Relaxed structures from a DFT study of interstitial H near the interface of pseudomorphic Si0.75Ge0.25 on Si(001)

They can include metastable forms and reference structures, such as a clean host or a free molecule. Learned potentials proposed many of the starting structures, and made any amorphous part.

A periodic cell (Ge30HSi210, net moment 1 μB), relaxed in r2SCAN:
241
Lattice="12.174 0 0 0 12.174 0 0 0 32.9198" pbc="T T T"
Si 7.916 0.595 0.696
Si 11.565 1.849 0.7
Si 3.039 3.028 0.718
Si 6.682 4.282 0.697
Ge 10.345 5.471 0.722
Si 1.831 6.68 0.717
Si 5.471 7.921 0.714
Ge 9.123 9.131 0.721
Ge 0.63 10.305 0.699
Si 4.271 11.561 0.723
Ge 0.014 0.021 2.095
Si 3.66 1.211 2.088
Ge 7.311 2.439 2.09
Si 10.97 3.629 2.112
Si 2.409 4.846 2.069
Si 6.107 6.104 2.063
Si 9.752 7.305 2.126
Si 1.232 8.476 2.115
Si 4.859 9.734 2.095
Si 8.475 10.973 2.095
Ge 4.252 5.49 3.446
Si 7.913 6.704 3.444
Si 1.865 0.603 3.474
Si 5.471 1.792 3.468
Si 9.164 3.024 3.483
Si 0.605 4.269 3.466
Si 11.583 7.888 3.482
Si 3.042 9.129 3.473
Si 6.673 10.347 3.469
Ge 10.309 11.562 3.502
Si 3.615 7.312 4.848
Si 7.298 8.51 4.798
Si 10.976 9.704 4.835
Si 2.468 10.967 4.832
Si 6.09 12.171 4.846
Si 9.722 1.237 4.898
Ge 1.212 2.428 4.874
Ge 4.872 3.619 4.883
Ge 8.535 4.872 4.859
Si 0.007 6.071 4.862
Si 7.89 0.633 6.228
Si 1.825 6.674 6.231
Ge 5.482 7.875 6.212
Ge 9.138 9.073 6.208
Ge 0.622 10.358 6.229
Si 4.264 11.606 6.207
Si 11.537 1.816 6.274
Si 3.033 3.041 6.288
Si 6.711 4.245 6.268
Si 10.386 5.456 6.256
Si 0.002 0.019 7.646
Si 3.658 1.217 7.624
Si 7.309 2.432 7.626
Si 10.96 3.64 7.642
Si 2.432 4.867 7.629
Si 6.083 6.043 7.631
Si 9.727 7.241 7.621
Si 1.211 8.49 7.589
Ge 4.884 9.776 7.605
Ge 8.539 10.968 7.617
Si 1.836 0.619 8.993
Si 5.48 1.847 8.982
Si 9.132 3.02 9.004
Si 0.615 4.251 9.004
Si 4.264 5.433 8.995
Si 7.911 6.639 8.976
Ge 11.558 7.904 9.007
Ge 3.009 9.133 9.004
Si 6.714 10.345 9.005
Si 10.376 11.567 9.024
Ge 6.122 0.021 10.374
Si 9.739 1.2 10.376
Si 1.256 2.439 10.366
Si 4.869 3.632 10.389
Si 8.492 4.835 10.358
Si 0.026 6.06 10.384
Ge 3.662 7.257 10.411
Ge 7.321 8.492 10.376
Si 10.95 9.753 10.409
Si 2.381 10.976 10.376
Ge 10.324 5.497 11.741
Si 7.952 0.621 11.789
Ge 11.599 1.784 11.758
Si 3.046 3.037 11.767
Si 6.693 4.249 11.754
Si 1.81 6.651 11.788
Si 5.506 7.86 11.789
Si 9.139 9.15 11.782
Si 0.605 10.333 11.763
Ge 4.227 11.574 11.757
Si 7.327 2.448 13.127
Si 9.701 7.327 13.145
Si 1.226 8.507 13.103
Si 3.615 1.22 13.16
Ge 10.96 3.647 13.183
Si 2.452 4.848 13.154
Si 6.098 6.052 13.159
Ge 4.895 9.708 13.163
Si 8.528 10.964 13.153
Si 0.021 12.114 13.178
Si 1.841 0.541 14.538
Ge 5.484 1.825 14.525
Si 9.095 3.066 14.542
Si 0.653 4.238 14.527
Si 4.27 5.459 14.528
Si 7.907 6.695 14.529
Ge 11.557 7.934 14.515
Si 3.028 9.068 14.492
Si 10.349 11.549 14.518
Si 6.732 10.35 14.553
Ge 9.726 1.217 15.914
Ge 1.241 2.394 15.929
Si 4.878 3.67 15.924
Si 8.514 4.884 15.911
Ge 0.022 6.058 15.932
Si 3.657 7.285 15.887
Si 7.309 8.514 15.907
Si 10.925 9.763 15.921
Si 6.104 12.159 15.919
Si 2.47 10.816 16.003
H 2.928 9.538 16.914
Si 7.89 0.597 17.311
Si 11.556 1.834 17.32
Si 3.078 3.065 17.305
Si 6.697 4.277 17.282
Si 10.324 5.468 17.297
Si 1.86 6.717 17.301
Si 5.471 7.928 17.261
Si 9.118 9.126 17.285
Si 0.546 10.363 17.305
Si 4.296 11.6 17.303
Si 7.3 2.445 18.649
Si 6.081 6.105 18.639
Si 9.737 7.305 18.65
Si 1.203 8.538 18.65
Si 4.877 9.752 18.646
Si 12.159 0.014 18.671
Si 3.665 1.24 18.661
Si 10.947 3.659 18.665
Si 2.441 4.884 18.659
Si 8.515 10.947 18.66
Si 1.831 0.614 20.012
Si 5.487 1.835 20.026
Si 9.123 3.041 20.019
Si 0.609 4.269 20.013
Si 4.267 5.488 20.016
Si 7.907 6.702 20.008
Si 11.563 7.906 20.015
Si 3.041 9.146 20.001
Si 6.696 10.34 20.024
Si 10.337 11.562 20.024
Si 6.091 0 21.377
Si 9.732 1.216 21.381
Si 1.217 2.44 21.371
Si 4.872 3.662 21.381
Si 8.516 4.873 21.372
Si 12.171 6.087 21.38
Si 3.649 7.317 21.367
Si 7.306 8.519 21.384
Si 10.954 9.734 21.376
Si 2.438 10.962 21.375
Si 7.91 0.608 22.743
Si 11.564 1.828 22.733
Si 3.042 3.05 22.734
Si 6.697 4.266 22.741
Si 10.344 5.477 22.735
Si 1.827 6.702 22.732
Si 5.474 7.916 22.735
Si 9.132 9.129 22.742
Si 0.608 10.351 22.732
Si 4.262 11.571 22.735
Si 12.173 0.002 24.094
Si 3.651 1.223 24.094
Si 7.303 2.437 24.099
Si 10.954 3.652 24.096
Si 2.433 4.875 24.094
Si 6.084 6.091 24.098
Si 9.74 7.302 24.099
Si 1.217 8.526 24.095
Si 4.87 9.743 24.095
Si 8.522 10.956 24.102
Si 1.825 0.613 25.455
Si 5.476 1.827 25.456
Si 9.13 3.041 25.459
Si 0.607 4.265 25.455
Si 4.259 5.479 25.456
Si 7.913 6.695 25.458
Si 11.566 7.914 25.457
Si 3.043 9.134 25.454
Si 6.694 10.347 25.459
Si 10.349 11.567 25.459
Si 6.084 0 26.817
Si 9.739 1.218 26.823
Si 1.217 2.439 26.817
Si 4.868 3.652 26.816
Si 8.519 4.867 26.818
Si -0.001 6.088 26.819
Si 3.651 7.306 26.813
Si 7.306 8.521 26.818
Si 10.957 9.74 26.818
Si 2.435 10.96 26.815
Si 7.909 0.607 28.178
Si 11.567 1.829 28.18
Si 3.044 3.045 28.177
Si 6.692 4.257 28.179
Si 10.345 5.474 28.177
Si 1.828 6.698 28.176
Si 5.478 7.909 28.172
Si 9.131 9.132 28.179
Si 0.611 10.349 28.176
Si 4.258 11.566 28.179
Si 0.005 0.001 29.536
Si 3.652 1.22 29.541
Si 7.299 2.43 29.542
Si 10.956 3.653 29.546
Si 2.437 4.872 29.536
Si 6.079 6.083 29.536
Si 9.734 7.3 29.534
Si 1.221 8.524 29.537
Si 4.872 9.734 29.531
Si 8.521 10.958 29.541
Si 1.829 0.607 30.902
Si 5.475 1.824 30.91
Si 9.125 3.037 30.901
Si 0.616 4.263 30.899
Si 4.257 5.477 30.906
Si 7.903 6.694 30.892
Si 11.565 7.906 30.886
Si 3.054 9.123 30.897
Si 6.692 10.347 30.896
Si 10.352 11.571 30.894
Si 8.496 4.864 32.246
Si 10.954 9.733 32.229
Si 2.473 10.957 32.249
Si 9.743 1.215 32.267
Si 1.22 2.435 32.263
Si 4.858 3.651 32.272
Si 0.02 6.095 32.254
Si 3.651 7.301 32.274
Si 7.277 8.512 32.25
Si 6.087 12.168 32.267

A periodic cell (Ge30HSi210, net moment 1 μB), relaxed in r2SCAN:
241
Lattice="12.174 0 0 0 12.174 0 0 0 32.9198" pbc="T T T"
Si 7.917 0.6 0.69
Si 11.565 1.855 0.695
Si 3.04 3.033 0.713
Si 6.682 4.288 0.693
Ge 10.345 5.476 0.717
Si 1.831 6.686 0.711
Si 5.472 7.927 0.708
Ge 9.123 9.136 0.716
Ge 0.631 10.311 0.693
Si 4.271 11.566 0.717
Ge 0.014 0.026 2.09
Si 3.66 1.216 2.083
Ge 7.311 2.444 2.085
Si 10.969 3.634 2.107
Si 2.408 4.852 2.064
Si 6.106 6.109 2.058
Si 9.751 7.31 2.121
Si 1.231 8.482 2.11
Si 4.858 9.74 2.089
Si 8.474 10.979 2.09
Ge 4.249 5.498 3.44
Si 7.911 6.711 3.439
Si 1.864 0.611 3.469
Si 5.47 1.799 3.463
Si 9.163 3.031 3.478
Si 0.603 4.276 3.462
Si 11.581 7.896 3.477
Si 3.04 9.136 3.467
Si 6.672 10.354 3.462
Ge 10.308 11.569 3.498
Si 6.088 0.003 4.841
Si 3.612 7.32 4.842
Si 7.295 8.518 4.792
Si 10.973 9.71 4.83
Si 2.465 10.974 4.826
Si 9.72 1.244 4.894
Ge 1.21 2.435 4.869
Ge 4.869 3.627 4.877
Ge 8.531 4.879 4.854
Si 0.004 6.078 4.857
Si 7.887 0.64 6.223
Si 1.822 6.684 6.226
Ge 5.479 7.886 6.205
Ge 9.134 9.081 6.204
Ge 0.619 10.367 6.224
Si 4.261 11.615 6.202
Si 11.535 1.826 6.27
Si 3.029 3.05 6.283
Si 6.706 4.253 6.263
Si 10.381 5.466 6.252
Si 12.171 0.027 7.642
Si 3.654 1.225 7.618
Si 7.301 2.439 7.62
Si 10.957 3.651 7.637
Si 2.427 4.878 7.623
Si 6.079 6.055 7.624
Si 9.72 7.25 7.62
Si 1.207 8.499 7.584
Ge 4.88 9.785 7.6
Ge 8.536 10.975 7.613
Si 1.831 0.628 8.988
Si 5.473 1.853 8.979
Si 9.124 3.03 8.994
Si 0.611 4.267 9
Si 4.26 5.447 8.986
Si 7.902 6.65 8.976
Ge 11.553 7.915 9.002
Ge 3.004 9.144 9
Si 6.708 10.354 9
Si 10.373 11.574 9.021
Ge 6.11 0.025 10.375
Si 9.726 1.211 10.363
Si 1.249 2.452 10.355
Si 4.865 3.647 10.376
Si 8.486 4.843 10.352
Si 0.022 6.076 10.384
Ge 3.656 7.269 10.407
Ge 7.309 8.504 10.377
Si 10.949 9.761 10.409
Si 2.375 10.985 10.373
Ge 11.585 1.795 11.737
Si 6.687 4.254 11.747
Ge 10.317 5.509 11.734
Si 7.944 0.628 11.782
Si 3.043 3.056 11.75
Si 1.806 6.673 11.79
Si 5.493 7.875 11.794
Si 9.133 9.159 11.777
Si 0.603 10.342 11.766
Ge 4.217 11.575 11.763
Si 3.611 1.246 13.139
Si 7.317 2.451 13.125
Si 2.447 4.863 13.143
Si 6.097 6.059 13.149
Si 9.693 7.337 13.141
Si 1.236 8.524 13.121
Si 8.518 10.971 13.147
Ge 10.951 3.655 13.168
Ge 4.868 9.709 13.188
Si 0.006 12.137 13.156
Si 1.828 0.58 14.504
Ge 5.473 1.825 14.524
Si 9.089 3.073 14.533
Si 0.644 4.251 14.51
Si 4.269 5.471 14.513
Si 7.9 6.703 14.526
Ge 11.551 7.947 14.507
Si 6.723 10.356 14.55
Si 10.342 11.563 14.505
Si 3.006 9.101 14.56
Ge 9.711 1.222 15.905
Ge 1.227 2.417 15.911
Si 4.87 3.677 15.915
Si 8.504 4.887 15.903
Ge -0.001 6.059 15.913
Si 3.649 7.273 15.9
Si 7.296 8.519 15.905
Si 10.917 9.775 15.909
Si 2.412 10.952 15.895
Si 6.074 12.146 15.925
Si 0.561 10.406 17.249
Si 7.874 0.595 17.3
Si 11.55 1.839 17.305
Si 3.077 3.039 17.292
Si 6.692 4.272 17.275
Si 10.316 5.466 17.288
Si 1.856 6.636 17.28
Si 5.466 7.913 17.27
Si 9.115 9.132 17.273
Si 4.239 11.542 17.275
H 2.591 8.992 17.584
Si 3.666 1.206 18.64
Si 7.297 2.441 18.641
Si 6.094 6.097 18.638
Si 9.752 7.314 18.634
Si 1.344 8.572 18.55
Si 8.52 10.953 18.649
Si 12.162 0.02 18.658
Si 10.946 3.66 18.657
Si 2.448 4.843 18.665
Si 4.872 9.734 18.656
Si 1.833 0.613 20.003
Si 5.481 1.825 20.01
Si 9.123 3.041 20.009
Si 0.609 4.258 20.012
Si 4.274 5.482 20.012
Si 7.923 6.705 20.003
Si 11.59 7.922 19.982
Si 6.702 10.348 20.008
Si 10.344 11.568 20.01
Si 3.076 9.144 20.062
Si 6.095 0.001 21.369
Si 9.737 1.218 21.372
Si 1.22 2.434 21.371
Si 4.876 3.654 21.371
Si 8.525 4.875 21.364
Si 0.016 6.099 21.355
Si 3.664 7.297 21.39
Si 7.312 8.524 21.369
Si 10.972 9.74 21.355
Si 2.439 10.974 21.388
Si 7.916 0.609 22.734
Si 11.567 1.827 22.729
Si 3.046 3.048 22.729
Si 6.702 4.263 22.73
Si 10.356 5.487 22.717
Si 1.83 6.697 22.736
Si 5.492 7.913 22.738
Si 9.143 9.129 22.723
Si 0.61 10.354 22.733
Si 4.272 11.576 22.737
Si 0 0.004 24.094
Si 3.658 1.226 24.094
Si 7.31 2.437 24.092
Si 10.963 3.659 24.084
Si 2.437 4.87 24.093
Si 6.096 6.086 24.095
Si 9.748 7.305 24.087
Si 1.222 8.526 24.091
Si 4.877 9.743 24.091
Si 8.531 10.955 24.089
Si 9.137 3.047 25.448
Si 3.049 9.135 25.449
Si 6.703 10.348 25.45
Si 1.829 0.614 25.45
Si 5.484 1.831 25.453
Si 0.611 4.263 25.452
Si 4.265 5.48 25.45
Si 7.924 6.695 25.452
Si 11.57 7.915 25.452
Si 10.351 11.568 25.456
Si 6.091 0.001 26.81
Si 9.743 1.222 26.815
Si 1.22 2.439 26.814
Si 4.874 3.655 26.812
Si 8.526 4.868 26.814
Si 0.003 6.089 26.814
Si 3.656 7.308 26.808
Si 7.312 8.522 26.81
Si 10.961 9.741 26.814
Si 2.439 10.962 26.81
Si 7.913 0.612 28.172
Si 11.57 1.831 28.176
Si 3.049 3.047 28.172
Si 6.697 4.261 28.174
Si 10.35 5.476 28.174
Si 1.831 6.7 28.17
Si 5.483 7.912 28.165
Si 9.134 9.134 28.174
Si 0.615 10.351 28.17
Si 4.264 11.569 28.172
Si 0.008 0.003 29.531
Si 3.655 1.222 29.535
Si 7.302 2.434 29.536
Si 10.96 3.655 29.542
Si 2.44 4.875 29.531
Si 6.083 6.087 29.531
Si 9.737 7.302 29.53
Si 1.224 8.526 29.532
Si 4.876 9.737 29.524
Si 8.524 10.962 29.534
Si 1.831 0.611 30.896
Si 5.477 1.829 30.904
Si 9.127 3.041 30.896
Si 0.619 4.266 30.895
Si 4.259 5.482 30.9
Si 7.906 6.698 30.887
Si 11.567 7.91 30.881
Si 3.057 9.127 30.891
Si 6.694 10.351 30.89
Si 10.354 11.574 30.889
Si 8.497 4.868 32.242
Si 0.021 6.099 32.249
Si 7.278 8.517 32.245
Si 10.955 9.737 32.224
Si 2.475 10.961 32.243
Si 9.744 1.219 32.262
Si 1.222 2.438 32.257
Si 4.859 3.655 32.266
Si 3.652 7.306 32.269
Si 6.088 12.172 32.261

A periodic cell (Ge30HSi210, net moment 1 μB), relaxed in r2SCAN:
241
Lattice="12.174 0 0 0 12.174 0 0 0 32.9198" pbc="T T T"
Si 7.914 0.596 0.69
Si 11.563 1.85 0.695
Si 3.037 3.028 0.713
Si 6.679 4.283 0.693
Ge 10.342 5.472 0.717
Si 1.828 6.681 0.712
Si 5.468 7.922 0.709
Ge 9.12 9.132 0.716
Ge 0.627 10.306 0.694
Si 4.268 11.561 0.718
Ge 0.016 0.023 2.089
Si 3.661 1.213 2.082
Ge 7.312 2.441 2.084
Si 10.971 3.631 2.106
Si 2.41 4.847 2.062
Si 6.108 6.106 2.057
Si 9.753 7.307 2.12
Si 1.232 8.478 2.109
Si 4.859 9.736 2.089
Si 8.476 10.977 2.088
Ge 4.252 5.494 3.438
Si 7.914 6.708 3.437
Si 1.866 0.607 3.468
Si 5.472 1.796 3.461
Si 9.166 3.028 3.475
Si 0.608 4.271 3.458
Si 11.584 7.892 3.475
Si 3.043 9.133 3.466
Si 6.675 10.353 3.46
Ge 10.311 11.566 3.495
Si 6.094 0.002 4.838
Ge 8.539 4.877 4.849
Si 3.619 7.317 4.839
Si 7.304 8.518 4.787
Si 10.98 9.709 4.827
Si 2.472 10.972 4.824
Si 9.727 1.243 4.89
Ge 1.216 2.433 4.867
Ge 4.875 3.625 4.874
Si 0.013 6.075 4.851
Si 7.896 0.64 6.218
Si 10.392 5.461 6.243
Si 1.83 6.681 6.221
Ge 5.489 7.887 6.196
Ge 9.144 9.079 6.198
Ge 0.627 10.365 6.221
Si 4.268 11.613 6.199
Si 11.541 1.824 6.268
Si 3.037 3.048 6.279
Si 6.715 4.253 6.257
Si 0.008 0.026 7.638
Si 3.665 1.224 7.615
Si 7.315 2.44 7.614
Si 10.966 3.65 7.634
Si 2.438 4.877 7.619
Si 6.094 6.059 7.613
Si 9.739 7.246 7.607
Si 1.219 8.497 7.579
Ge 4.893 9.784 7.595
Ge 8.55 10.975 7.606
Si 1.843 0.63 8.983
Si 5.488 1.855 8.97
Si 9.136 3.03 8.993
Si 0.621 4.266 8.995
Si 4.276 5.454 8.971
Si 7.925 6.644 8.959
Ge 11.567 7.913 8.996
Ge 3.018 9.143 8.993
Si 6.724 10.353 8.991
Si 10.385 11.574 9.018
Si 8.499 4.845 10.348
Ge 6.134 0.027 10.363
Si 9.743 1.21 10.364
Si 1.263 2.454 10.352
Si 4.887 3.659 10.356
Si 0.036 6.075 10.379
Ge 3.671 7.268 10.398
Ge 7.344 8.498 10.353
Si 10.964 9.759 10.403
Si 2.392 10.987 10.363
Ge 11.601 1.795 11.742
Si 3.067 3.081 11.724
Si 6.699 4.258 11.744
Ge 10.332 5.507 11.732
Ge 4.238 11.582 11.744
Si 7.962 0.626 11.783
Si 1.819 6.673 11.786
Si 5.533 7.859 11.757
Si 9.152 9.156 11.773
Si 0.621 10.343 11.756
Si 3.65 1.276 13.099
Si 7.336 2.456 13.119
Si 2.455 4.865 13.144
Si 6.104 6.06 13.149
Si 9.707 7.334 13.139
Si 1.243 8.527 13.113
Ge 4.931 9.702 13.131
Si 8.546 10.968 13.148
Ge 10.966 3.656 13.172
Si 0.023 12.127 13.154
Si 1.862 0.635 14.444
Ge 5.492 1.839 14.517
Si 9.103 3.073 14.533
Si 0.654 4.253 14.519
Si 4.269 5.477 14.52
Si 7.909 6.698 14.523
Ge 11.565 7.938 14.51
Si 3.079 9.065 14.481
Si 6.745 10.355 14.543
Si 10.367 11.56 14.518
Si 2.758 11.04 15.645
Ge 9.735 1.225 15.907
Ge 1.242 2.413 15.92
Si 4.877 3.681 15.915
Si 8.511 4.884 15.905
Ge 0.008 6.059 15.928
Si 3.648 7.286 15.907
Si 7.281 8.508 15.898
Si 10.863 9.738 15.916
Si 6.131 12.167 15.909
H 1.492 10.687 16.582
Si 7.907 0.602 17.306
Si 11.563 1.827 17.311
Si 3.082 3.055 17.297
Si 6.696 4.271 17.279
Si 10.317 5.457 17.298
Si 1.848 6.693 17.301
Si 5.462 7.906 17.265
Si 9.078 9.108 17.288
Si 4.327 11.577 17.277
Si 0.257 10.241 17.549
Si 3.65 1.212 18.641
Si 7.292 2.437 18.646
Si 6.076 6.089 18.644
Si 9.724 7.292 18.65
Si 4.853 9.724 18.637
Si 12.11 0.033 18.728
Si 10.94 3.645 18.664
Si 2.435 4.864 18.662
Si 1.195 8.462 18.71
Si 8.5 10.943 18.657
Si 1.824 0.603 20.014
Si 5.469 1.82 20.012
Si 9.111 3.034 20.021
Si 0.598 4.256 20.015
Si 4.258 5.477 20.017
Si 7.898 6.691 20.013
Si 11.533 7.877 20.043
Si 3.034 9.135 20.016
Si 6.671 10.339 20.013
Si 10.293 11.564 20.056
Si 9.697 1.219 21.407
Si 1.204 2.429 21.374
Si 4.857 3.646 21.375
Si 8.504 4.863 21.377
Si 12.151 6.06 21.401
Si 3.639 7.302 21.374
Si 7.288 8.516 21.376
Si 10.938 9.727 21.384
Si 2.422 10.953 21.38
Si 6.071 12.168 21.375
Si 11.548 1.819 22.737
Si 3.029 3.04 22.735
Si 6.681 4.252 22.739
Si 1.813 6.691 22.738
Si 5.464 7.908 22.738
Si 9.113 9.122 22.743
Si 0.592 10.341 22.738
Si 4.248 11.563 22.738
Si 7.88 0.604 22.757
Si 10.325 5.459 22.752
Si 3.637 1.215 24.097
Si 7.281 2.43 24.109
Si 10.939 3.637 24.106
Si 2.423 4.865 24.096
Si 6.073 6.08 24.097
Si 9.724 7.294 24.101
Si 1.205 8.517 24.098
Si 4.857 9.735 24.096
Si 8.506 10.949 24.104
Si 12.159 12.168 24.097
Si 1.812 0.606 25.456
Si 5.458 1.822 25.464
Si 9.114 3.03 25.464
Si 0.596 4.257 25.456
Si 4.248 5.472 25.457
Si 7.9 6.686 25.459
Si 11.552 7.907 25.457
Si 3.032 9.128 25.455
Si 6.681 10.34 25.461
Si 10.335 11.56 25.46
Si 9.727 1.209 26.826
Si 1.207 2.433 26.818
Si 4.855 3.648 26.82
Si 8.509 4.859 26.819
Si 12.163 6.082 26.818
Si 3.642 7.301 26.812
Si 7.295 8.513 26.818
Si 10.947 9.734 26.818
Si 2.425 10.955 26.815
Si 6.073 12.168 26.819
Si 7.899 0.601 28.18
Si 11.557 1.824 28.18
Si 3.033 3.041 28.18
Si 6.683 4.252 28.179
Si 10.336 5.469 28.176
Si 1.818 6.694 28.174
Si 5.469 7.904 28.172
Si 9.121 9.126 28.177
Si 0.602 10.344 28.174
Si 4.248 11.561 28.179
Si 3.645 1.216 29.54
Si 7.292 2.426 29.54
Si 10.95 3.649 29.544
Si 2.429 4.87 29.536
Si 6.072 6.079 29.535
Si 9.728 7.296 29.532
Si 1.215 8.521 29.535
Si 4.865 9.73 29.529
Si 8.514 10.953 29.539
Si -0.001 12.171 29.534
Si 1.823 0.605 30.899
Si 5.469 1.822 30.907
Si 9.119 3.035 30.898
Si 0.61 4.261 30.897
Si 4.251 5.475 30.904
Si 7.898 6.692 30.889
Si 11.559 7.904 30.883
Si 3.048 9.121 30.894
Si 6.685 10.344 30.894
Si 10.346 11.568 30.89
Si 8.493 4.863 32.243
Si 7.273 8.511 32.247
Si 10.951 9.732 32.225
Si 2.47 10.957 32.245
Si 9.741 1.215 32.263
Si 1.218 2.434 32.258
Si 4.855 3.65 32.267
Si 0.016 6.094 32.25
Si 3.647 7.301 32.27
Si 6.084 12.167 32.263
